Relaxed surfaces of BaZn2O3 (Immm)

Miller indices refer to the conventional cell with roughly a = 3.6 Å, b = 4.4 Å, c = 10.7 Å. A slab's termination, or an adsorbate's site, needn't be the most stable one. Unless it was free, the lattice is the bulk crystal's, which may come from another functional.

A (118) slab (9 Ba, 27 O and 18 Zn atoms), relaxed in r2SCAN:
54
Lattice="5.5721 0 0 0.5931 12.1155 0 0 0 26.3955" pbc="T T F"
Zn 0.309 3.038 8.12
O 1.335 4.59 8.235
Ba 4.95 9.422 8.502
O 1.917 9.261 8.585
O 1.648 1.76 8.778
O 4.333 2.543 9.033
Zn 2.716 3.572 9.079
Zn 3.217 0.743 9.213
Ba 2.248 6.874 9.379
O 5.029 7.132 9.612
O 5.291 11.781 9.769
Zn 0.52 0.996 10.244
Zn 1.981 10.135 10.268
O 2.693 11.941 10.71
Ba 5.521 4.674 10.811
O 2.808 4.477 10.853
O 3.487 9.213 11.264
Zn 5.067 7.861 11.398
Zn 4.534 10.892 11.428
O 0.647 9.585 11.723
O 0.432 2.094 11.915
Ba 3.3 2.107 12.148
O 1.14 6.753 12.287
Zn 2.778 5.397 12.602
Zn 2.302 8.36 12.638
O 3.942 7.024 12.95
Ba 1.69 11.712 13.198
O 4.476 11.712 13.198
O 4.416 4.285 13.446
Zn 0.484 2.949 13.758
Zn 5.58 5.912 13.793
O 1.646 4.556 14.108
Ba 5.059 9.202 14.248
O 2.354 9.215 14.481
O 2.139 1.724 14.673
Zn 3.824 0.417 14.968
Zn 3.291 3.448 14.997
O 4.871 2.096 15.131
O 5.55 6.832 15.542
Ba 2.838 6.635 15.585
O 0.686 11.483 15.685
Zn 0.805 1.174 16.128
Zn 2.267 10.313 16.152
O 3.66 11.643 16.626
O 3.329 4.177 16.783
Ba 0.538 4.435 17.017
Zn 5.141 10.566 17.183
Zn 5.642 7.737 17.316
O 4.025 8.766 17.363
O 1.138 9.549 17.617
O 0.869 2.048 17.81
Ba 3.408 1.887 17.894
O 1.451 6.719 18.161
Zn 2.477 8.271 18.276

A (215) slab (16 Ba, 48 O and 32 Zn atoms), relaxed in r2SCAN:
96
Lattice="8.5043 0 0 3.1374 14.5468 0 0 0 26.1048" pbc="T T F"
O 9.733 14.257 8.093
Zn 3.022 1.458 8.421
Zn 8.625 8.728 8.384
Ba 8.339 12.35 8.413
O 4.524 2.641 8.587
Ba 2.479 4.715 8.568
O 9.566 7.073 8.621
O 10.129 9.926 8.577
O 6.29 14.189 8.657
Zn 5.702 1.037 9.031
O 1.509 2.452 9.084
O 7.142 9.545 9.118
Ba 3.435 14.404 9.24
Zn 2.514 8.203 9.314
Zn 3.055 10.955 9.348
Zn 5.888 3.855 9.47
O 4.577 11.984 9.717
O 7.503 4.964 9.794
Ba 5.966 7.29 9.802
O 4.089 9.124 9.839
O 6.915 2.245 10.071
Zn 5.856 10.627 10.243
Zn 8.619 3.287 10.343
O 4.468 5.017 10.291
Zn 9.004 6.317 10.516
O 10.3 12.158 10.469
Zn 6.444 13.756 10.562
O 5.043 0.279 10.992
O 1.548 4.699 11.115
O 7.195 12.017 11.117
O 2.232 7.473 11.171
Ba 9.003 9.982 11.247
Ba 3.34 2.489 11.315
Zn 9.225 13.259 11.627
O 2.028 0.105 11.747
Zn 3.341 5.884 11.679
O 7.782 7.344 11.715
Zn 3.809 8.844 11.824
Zn 6.565 1.54 11.866
O 5.557 9.956 12.189
Ba 3.852 12.335 12.281
O 8.448 2.72 12.363
Ba 6.63 4.952 12.461
O 4.828 7.222 12.548
O 10.653 14.533 12.659
Zn 0.845 1.012 12.999
Zn 6.583 8.353 12.969
O 2.556 9.848 13.033
O 5.325 2.583 13.072
Zn 1.297 4.078 13.136
Zn 7.035 11.419 13.105
O 8.869 12.445 13.446
O 3.053 5.209 13.557
Ba 9.755 7.479 13.644
O 7.937 9.711 13.742
Ba 4.029 0.096 13.824
O 2.323 2.475 13.916
Zn 9.82 10.891 14.239
Zn 4.071 3.587 14.281
O 8.603 5.087 14.39
Zn 4.539 6.547 14.426
O 5.852 12.325 14.358
Zn 10.297 13.718 14.478
Ba 4.54 9.942 14.79
Ba 7.382 2.449 14.858
O 5.648 4.958 14.933
O 0.685 0.413 14.988
O 6.333 7.732 14.99
O 2.838 12.152 15.112
Zn 4.574 13.222 15.543
O 6.085 0.273 15.635
Zn 7.381 6.114 15.589
O 3.413 7.414 15.813
Zn 7.766 9.144 15.762
Zn 2.025 1.803 15.862
O 9.47 10.186 16.033
O 3.791 3.307 16.266
Ba 1.914 5.141 16.303
O 8.882 7.467 16.31
O 3.304 0.447 16.388
Zn 1.993 8.576 16.634
Zn 4.826 1.476 16.757
Zn 5.367 4.228 16.791
Ba 7.583 12.573 16.865
O 0.739 2.886 16.987
O 6.372 9.979 17.021
Zn 10.683 11.394 17.074
O 4.728 12.788 17.448
O 6.256 2.505 17.528
O 6.819 5.358 17.483
Ba 5.402 7.716 17.537
O 3.356 9.79 17.518
Ba 8.046 0.081 17.692
Zn 7.76 3.702 17.72
Zn 4.858 10.973 17.684
O 9.79 12.72 18.012

A (132) slab (8 Ba, 24 O and 16 Zn atoms), relaxed in r2SCAN:
48
Lattice="5.93 0 0 -1.2094 10.4171 0 0 0 25.8032" pbc="T T F"
Zn 2.051 9.506 8.228
O 2.621 0.834 8.302
Ba 0.963 3.022 8.479
O 3.393 8.284 8.511
O -0.142 5.721 8.613
Zn -0.805 7.512 8.883
Zn 3.891 1.825 9.404
O 3.502 3.74 9.545
Ba 2.136 6.225 9.599
O 0.642 8.741 9.566
O 5.688 1.203 9.755
Zn 1.428 0.219 10.101
Zn 4.993 4.934 10.306
O 0.778 4.043 10.917
O 4.623 6.908 10.951
O 2.885 1.337 11.135
Ba 3.201 9.335 11.097
Zn 2.555 3.356 11.452
Zn 0.108 8.039 11.728
O -0.261 9.959 12.099
O 1.847 7.26 12.173
Ba 5.444 2.06 12.345
O 3.973 4.477 12.322
Zn 3.608 6.437 12.724
Zn 2.343 0.76 13.079
O 1.978 2.72 13.481
Ba 0.507 5.136 13.458
O 2.895 10.353 13.631
O 5.003 7.654 13.704
Zn 4.634 9.575 14.075
Zn 3.396 3.841 14.351
O 3.066 5.859 14.669
Ba 1.541 8.278 14.706
O 1.328 0.288 14.852
O 5.173 3.153 14.886
Zn 0.958 2.262 15.497
Zn 4.523 6.977 15.702
O 0.263 5.993 16.048
Ba 3.815 0.971 16.205
O 4.1 8.872 16.238
O 2.449 3.456 16.258
Zn 2.06 5.371 16.399
Zn -0.383 10.101 16.92
O 0.163 1.475 17.19
Ba 4.988 4.174 17.324
O 1.348 9.329 17.292
O 3.33 6.362 17.501
Zn 2.69 8.107 17.575

A (103) slab (10 Ba, 30 O and 20 Zn atoms), relaxed in r2SCAN:
60
Lattice="7.7526 0 0 2.3965 8.2808 0 0 0 28.2109" pbc="T T F"
O 1.55 1.768 8.137
Ba 7.718 0.164 8.929
Ba 8.859 3.998 8.919
O 4.962 0.852 8.956
O 6.312 4.879 8.956
Zn 3.085 1.314 9.082
Zn 5.576 2.861 9.199
Zn 6.831 6.961 9.223
O 3.785 3.603 9.472
Zn 4.495 5.435 9.51
O 4.938 7.362 9.464
O 7.113 2.404 10.33
O 8.397 6.576 10.263
O 2.652 1.472 11.238
O 3.842 5.634 11.412
Zn 3.353 3.488 11.462
Zn 4.569 7.679 11.463
Ba 5.364 0.688 11.66
Zn 0.755 2.011 11.724
Ba 6.646 4.793 11.735
Zn 1.942 6.183 11.718
O 1.483 4.037 11.948
O 2.688 8.218 11.941
O 4.742 3.103 12.864
O 5.947 7.265 12.856
O 7.933 2.196 13.689
O 9.115 6.333 13.669
Zn 7.549 0.074 13.912
Zn 8.757 4.185 13.931
Ba 2.927 1.396 14.105
Ba 4.126 5.537 14.105
Zn 6.059 2.718 14.299
Zn 7.247 6.888 14.28
O 5.675 0.597 14.522
O 6.889 4.741 14.542
O 3.509 7.97 15.347
O 2.305 3.809 15.355
O 5.564 2.855 16.27
O 6.768 7.036 16.263
Zn 5.1 0.781 16.487
Zn 6.31 4.891 16.493
Ba 9.358 6.28 16.476
Ba 8.243 2.105 16.551
Zn 3.683 3.394 16.747
Zn 4.898 7.586 16.749
O 4.41 5.439 16.799
O 3.203 1.321 16.972
O 6.494 0.389 17.88
O 7.607 4.498 17.948
O 3.314 3.712 18.747
Zn 3.756 5.638 18.701
O 4.466 7.471 18.738
Zn 1.42 4.113 18.988
Zn 2.675 8.212 19.012
Zn 2.77 1.479 19.128
O 0.893 1.941 19.255
Ba 5.889 2.629 19.282
O 1.94 6.195 19.255
Ba 7.145 7.076 19.292
O 4.305 1.024 20.074

A (116) slab (14 Ba, 42 O and 28 Zn atoms), relaxed in r2SCAN:
84
Lattice="5.5721 0 0 2.2826 19.4479 0 0 0 26.0935" pbc="T T F"
O 5.279 19.204 7.9
Ba 2.675 19.368 7.894
O 1.096 4.975 8.125
Zn 5.564 3.524 8.251
Zn 3.665 13.031 8.322
O 4.675 14.598 8.278
O 3.984 2.976 9.003
Zn 2.396 4.013 9.136
Ba 2.017 7.33 9.131
Zn 3.075 1.136 9.203
O 1.258 2.181 9.162
O 4.985 11.836 9.163
O 2.098 12.638 9.239
Zn 6.084 13.695 9.186
Ba 5.555 17.039 9.164
O 2.717 17.367 9.35
O 4.466 7.353 9.485
Zn 6.525 10.857 9.679
O 2.407 9.897 10.405
O 4.299 0.438 10.606
Zn 3.825 11.259 10.692
Zn 0.219 1.668 10.774
O 2.386 5.103 10.8
Ba 5.133 5.267 10.82
Ba 3.322 14.942 10.827
O 6.198 14.786 10.864
Zn 4.596 8.403 11.033
Zn 2.861 18.174 11.078
O 1.591 0.378 11.445
O 5.382 10.165 11.382
O 6.199 7.424 12.023
O 4.507 17.148 11.968
Zn 1.656 9.123 12.139
Zn 5.628 18.922 12.115
Ba 2.902 2.763 12.231
O 3.755 12.575 12.18
O 5.588 2.911 12.261
Ba 6.656 12.548 12.298
Zn 2.282 6.177 12.475
Zn 6.132 15.925 12.476
O 3.371 7.907 12.601
O 7.251 17.609 12.592
O 3.891 5.151 13.493
O 2.294 14.897 13.501
Zn 4.979 6.881 13.618
Zn 3.413 16.581 13.618
Ba 0.606 0.51 13.796
O 1.673 10.147 13.832
O 3.507 0.483 13.913
Ba 4.359 10.295 13.863
Zn 5.606 3.935 13.954
Zn 3.916 13.584 13.978
O 1.063 5.634 14.07
O 5.037 15.358 14.125
O 5.67 12.68 14.649
O 1.879 2.893 14.711
Zn 6.683 14.332 15.016
Zn 2.665 4.655 15.06
O 3.346 17.72 15.229
Ba 2.129 7.791 15.274
O 4.875 7.956 15.294
Zn 1.47 11.39 15.319
Ba 6.222 17.564 15.266
Zn 3.436 1.799 15.402
O 2.963 12.62 15.488
O 4.855 3.161 15.689
Zn 0.737 2.201 16.415
O 2.796 5.705 16.608
O 6.827 15.139 16.744
O 5.164 0.42 16.854
O 2.277 1.222 16.931
O 6.004 10.877 16.931
Zn 4.187 11.922 16.89
Ba 3.99 15.467 16.929
Zn 3.46 18.811 16.907
Ba 5.245 5.728 16.963
Zn 4.866 9.045 16.957
O 3.277 10.082 17.091
Zn 3.597 0.027 17.771
Zn 1.698 9.534 17.843
O 4.869 17.908 17.815
O 6.165 8.083 17.969
Ba 6.87 13.138 18.2
O 4.266 13.303 18.193

A (217) slab (20 Ba, 60 O and 40 Zn atoms), relaxed in r2SCAN:
120
Lattice="9.3158 0 0 0.0268 15.5052 0 0 0 26.832" pbc="T T F"
Ba 0.415 15.088 7.889
Zn 7.656 3.096 8.489
Zn 7.666 11.151 8.502
O 8.435 12.896 8.474
O 2.48 0.7 8.564
O 5.829 3.741 8.612
O 2.765 8.549 8.617
O 5.793 11.702 8.559
O 8.481 4.759 8.697
Ba 4.937 1.261 8.899
Ba 5.088 8.965 8.873
O 8.076 1.365 9.017
Zn 6.759 5.625 9.022
Zn 6.588 13.493 9.056
Zn 4.129 4.572 9.343
Zn 4.03 12.294 9.342
O 5.025 6.34 9.433
O 7.959 9.609 9.455
O 2.17 12.926 9.51
O 4.831 14.185 9.529
O 2.282 5.109 9.646
Zn 2.468 7.032 9.648
Ba 1.306 10.104 9.765
Zn 2.703 14.794 9.913
Ba 1.338 2.618 9.961
Zn 9.323 5.608 10.28
Zn 9.302 13.245 10.351
O 0.636 15.117 10.609
O 3.958 2.989 10.659
O 0.681 7.413 10.681
O 3.975 10.793 10.664
O 7.395 6.337 10.809
O 7.347 14.02 10.809
Zn 7.972 0.427 10.907
Zn 8.03 8.242 10.921
Zn 5.357 6.821 11.397
Ba 6.547 11.262 11.426
Ba 6.569 3.589 11.451
Zn 5.363 14.573 11.468
O 6.04 0.949 11.671
O 3.404 7.499 11.732
O 0.026 11.916 11.726
O 3.355 15.307 11.744
O 0.012 4.206 11.75
O 6.017 8.681 11.765
Zn 3.929 1.689 12.127
Zn 3.949 9.405 12.073
Ba 2.688 4.895 12.319
Ba 2.622 12.492 12.319
Zn 1.315 0.204 12.421
Zn 1.42 7.953 12.431
O 8.645 1.046 12.744
O 8.655 8.762 12.812
O 1.977 2.081 12.909
O 5.364 5.397 12.88
O 2.021 9.803 12.916
O 5.306 13.175 12.877
Zn 0.027 2.917 13.216
Zn 0.04 10.617 13.178
Ba 8.036 6.088 13.386
Ba 7.986 13.716 13.446
Zn 6.652 1.382 13.616
Zn 6.666 9.187 13.654
O 4.702 2.217 13.923
O 4.685 10.001 13.916
O 1.4 6.629 13.955
O 7.367 11.042 14.02
O 1.341 14.407 13.952
O 7.35 3.253 14.088
Zn 5.364 4.095 14.411
Zn 5.285 11.851 14.401
Ba 4.084 7.312 14.513
Ba 4.017 14.909 14.513
Zn 2.75 2.61 14.705
Zn 2.757 10.399 14.759
O 6.667 0.093 15.082
O 3.35 4.497 15.088
O 6.679 7.888 15.106
O 0.689 11.123 15.067
O 3.302 12.305 15.1
O 0.639 3.35 15.161
Ba 0.11 0.71 15.381
Zn 1.343 5.231 15.364
Ba 0.159 8.542 15.406
Zn 1.349 12.983 15.435
Zn 8.022 3.872 15.925
Zn 7.992 11.562 15.911
O 8.675 5.784 16.023
O 8.627 13.467 16.023
O 2.721 1.31 16.173
O 6.07 4.687 16.223
O 2.731 9.011 16.168
O 6.025 12.391 16.151
Zn 6.719 6.559 16.481
Zn 6.699 14.196 16.553
Ba 5.341 1.68 16.872
Zn 4.003 5.009 16.919
Ba 5.4 9.7 17.067
Zn 4.238 12.772 17.184
O 4.424 14.695 17.186
O 1.875 5.619 17.303
O 4.536 6.878 17.322
O 8.063 10.195 17.377
O 1.681 13.464 17.399
Zn 2.676 7.509 17.49
Zn 2.577 15.232 17.489
O 7.919 2.934 17.815
Zn 0.118 6.311 17.776
Zn 9.263 14.179 17.81
Ba 1.742 3.038 17.933
Ba 1.618 10.839 17.959
O 7.54 15.045 18.135
O 0.85 0.557 18.22
O 3.941 11.255 18.215
Zn 8.339 1.203 18.343
O 4.199 3.598 18.268
O 0.912 8.102 18.273
Zn 8.356 8.653 18.33
O 7.587 6.908 18.358
Ba 6.29 4.715 18.943

A (101) slab (10 Ba, 30 O and 20 Zn atoms), relaxed in r2SCAN with the first 34 atoms held:
60
Lattice="5.93 0 0 -2.797 8.0312 0 0 0 32.5299" pbc="T T F"
O 2.369 1.389 12.201
O 3.936 5.405 12.201
Zn 3.39 3.304 12.287
Zn -0.973 7.32 12.287
O -0.794 2.623 12.919
O 0.773 6.639 12.919
Zn 0.952 1.942 13.551
O 1.973 3.857 13.637
Zn 2.519 5.957 13.551
O -2.39 7.872 13.637
Ba 3.827 0.82 14.592
Ba -0.536 4.836 14.592
O 1.318 1.799 15.547
O 2.884 5.815 15.547
Zn 2.339 3.714 15.633
Zn -2.025 7.73 15.633
O 4.085 3.033 16.265
O -0.279 7.049 16.265
Zn -0.099 2.352 16.897
Zn 1.467 6.368 16.897
O 5.285 0.251 16.983
O 0.922 4.267 16.983
Ba 2.776 1.23 17.938
Ba -1.588 5.246 17.938
O 0.266 2.209 18.893
O 1.833 6.225 18.893
Zn 5.651 0.109 18.979
Zn 1.288 4.124 18.979
O 3.033 3.443 19.611
O -1.33 7.459 19.611
Zn 4.779 2.762 20.243
Zn 0.416 6.778 20.243
O 4.234 0.662 20.329
O -0.13 4.677 20.329
Ba 2.886 8.017 8.058
O 3.263 0.649 8.622
O -1.013 5.144 8.938
Zn 4.589 3.235 9.131
Zn 0.003 6.838 9.135
O 0.13 2.085 9.423
O 1.817 6.33 9.689
Zn 2.039 1.534 9.987
O 3.047 3.308 10.28
Zn 3.524 5.617 10.254
O -1.471 7.561 10.332
Ba 0.669 4.399 11.16
Ba 4.848 0.478 11.338
Ba 3.322 5.588 21.192
Ba 1.571 1.667 21.369
O 0.914 6.536 22.198
Zn 4.646 0.449 22.276
O -0.807 2.758 22.25
Zn 0.201 4.532 22.543
O -2.375 7.767 22.841
O 2.11 3.981 23.107
Zn 3.581 2.831 23.399
Zn -0.561 7.259 23.395
O 3.253 0.922 23.592
O -1.023 5.417 23.908
Ba 2.486 6.081 24.472

A (215) slab (16 Ba, 48 O and 32 Zn atoms), relaxed in r2SCAN:
96
Lattice="9.3158 0 0 -1.3117 13.2795 0 0 0 26.2477" pbc="T T F"
O 7.996 6.885 7.909
Zn -0.044 5.708 8.047
O 3.954 3.045 8.159
Ba 5.017 9.191 8.444
Zn 8.227 0.24 8.541
Ba 1.584 2.431 8.471
Zn 4.212 4.785 8.453
O 4.719 6.519 8.548
O 1.434 4.995 8.651
O -0.502 13.089 8.688
O 6.203 11.769 8.804
Zn 6.577 6.38 9.125
O 7.931 1.942 9.178
O 2.774 8.86 9.352
Zn 7.998 11.378 9.523
Zn 1.238 12.64 9.528
Ba 5.29 1.52 9.603
Ba 0.332 8.361 9.689
O 3.086 12.221 9.87
O 0.441 10.869 10.092
O 6.527 4.735 10.185
O 6.651 7.975 10.383
Zn 7.928 3.442 10.467
Zn 2.737 10.371 10.508
O 2.621 1.14 10.566
Zn 1.553 5.061 10.619
Zn 5.37 11.815 10.7
O 3.367 4.429 11.125
Ba 3.989 7.201 11.054
O 0.448 3.536 11.192
O 4.649 10.103 11.316
O 7.296 11.242 11.401
Ba 0.105 0.695 11.459
O 1.269 6.74 11.621
O 6.605 0.117 11.809
Zn 2.836 2.641 11.767
Zn 5.345 4.209 11.77
Zn 6.647 9.356 11.752
Zn -0.001 10.762 12.077
Ba 7.943 6.262 12.287
O 7.256 3.366 12.393
O 2.02 10.149 12.44
Ba 2.695 12.892 12.505
O -0.644 8.942 12.579
O 4.685 2.398 12.681
Zn 6.621 1.6 13.048
O 5.29 5.745 13.045
Zn 1.332 8.292 13.012
Zn 0.005 3.243 13.2
Zn 3.982 9.83 13.236
O 0.024 12.378 13.202
O 1.94 2.446 13.567
Ba 2.619 5.231 13.742
O 5.958 9.18 13.669
O 3.293 7.974 13.807
O 8.685 1.477 13.854
Ba 6.686 11.861 13.961
Zn 5.315 7.36 14.171
O 0.02 4.726 14.438
Zn 1.28 0.634 14.478
Zn 3.789 2.202 14.481
Zn 7.983 8.767 14.496
O 4.045 11.383 14.627
Ba 6.52 4.149 14.789
O 7.334 6.881 14.847
O 0.664 8.019 14.932
O 3.258 0.414 15.123
O 6.177 1.308 15.056
Ba 1.325 10.922 15.194
Zn -0.056 6.307 15.548
Zn 3.761 13.062 15.629
O 4.004 3.703 15.681
Zn 2.577 7.752 15.739
Zn 8.013 1.401 15.781
O 7.978 10.147 15.865
O 0.098 0.108 16.063
O 4.873 7.254 16.156
O 2.228 5.902 16.378
Ba 1.336 3.323 16.644
Ba 4.982 9.762 16.559
Zn 4.076 5.483 16.72
Zn 6.632 6.745 16.725
O 2.539 9.263 16.895
O 8.01 2.902 17.07
Zn 8.052 11.743 17.122
O 8.427 6.354 17.444
O 5.816 5.034 17.56
O 3.879 13.128 17.596
Zn 7.714 4.603 17.707
O 0.595 11.604 17.699
Zn 2.413 0.058 17.794
Ba 5.042 2.412 17.777
Ba 0.296 8.932 17.804
O 2.671 1.798 18.089
Zn 5.358 12.415 18.2
O 6.634 11.238 18.339

A (312) slab (10 Ba, 30 O and 20 Zn atoms), relaxed in r2SCAN with the first 24 atoms held:
60
Lattice="5.93 0 0 0.1791 12.1081 0 0 0 26.6256" pbc="T T F"
Zn 1.824 1.896 11.229
O 3.57 2.725 11.648
O 4.77 5.597 11.57
Ba 0.694 8.779 11.648
O 2.548 11.962 11.727
Zn 5.316 3.555 12.068
Zn 3.569 10.145 12.339
O 0.407 1.738 12.679
Ba 2.261 4.92 12.758
O 4.115 8.102 12.836
O 5.315 10.974 12.758
Zn 1.131 11.803 13.177
Zn 5.136 6.286 13.448
O 2.152 9.987 13.789
Ba 3.827 1.061 13.868
O 5.681 4.243 13.946
O 0.952 7.115 13.868
Zn 2.698 7.944 14.287
Zn 0.772 2.427 14.558
O 3.719 6.128 14.899
O 2.518 3.256 14.977
Ba 5.573 9.31 14.977
O 1.318 0.384 15.056
Zn 4.264 4.085 15.397
Zn 3.137 1.078 8.235
O 0.689 5.012 8.343
Ba 1.243 7.703 8.263
O 4.513 2.348 8.429
O 3.606 11.342 8.578
Zn 0.326 3.12 8.706
O 1.562 1.636 9.168
Zn 4.576 9.689 9.184
O 4.958 7.717 9.309
Ba 3.203 4.304 9.364
O 0.464 10.302 9.498
Zn 2.179 11.062 9.882
Zn 0.275 5.567 10.201
Ba 5.094 0.495 10.463
O 1.944 6.636 10.486
O 3.142 9.401 10.554
O 0.83 3.7 10.764
Zn 3.735 7.422 10.909
Zn 2.532 10.667 15.717
O 5.258 2.281 15.862
O 3.125 8.688 16.071
O 4.323 11.453 16.14
Ba 0.994 5.486 16.163
Zn 5.813 0.414 16.424
Zn 4.088 7.027 16.743
O 5.803 7.787 17.127
Ba 2.885 1.677 17.262
O 1.309 10.372 17.317
Zn 1.691 8.4 17.442
O 4.526 4.345 17.458
Zn 5.762 2.861 17.92
O 2.662 6.747 18.048
O 1.575 3.633 18.197
O 5.399 0.969 18.283
Zn 2.951 4.903 18.391
Ba 5.024 10.386 18.363
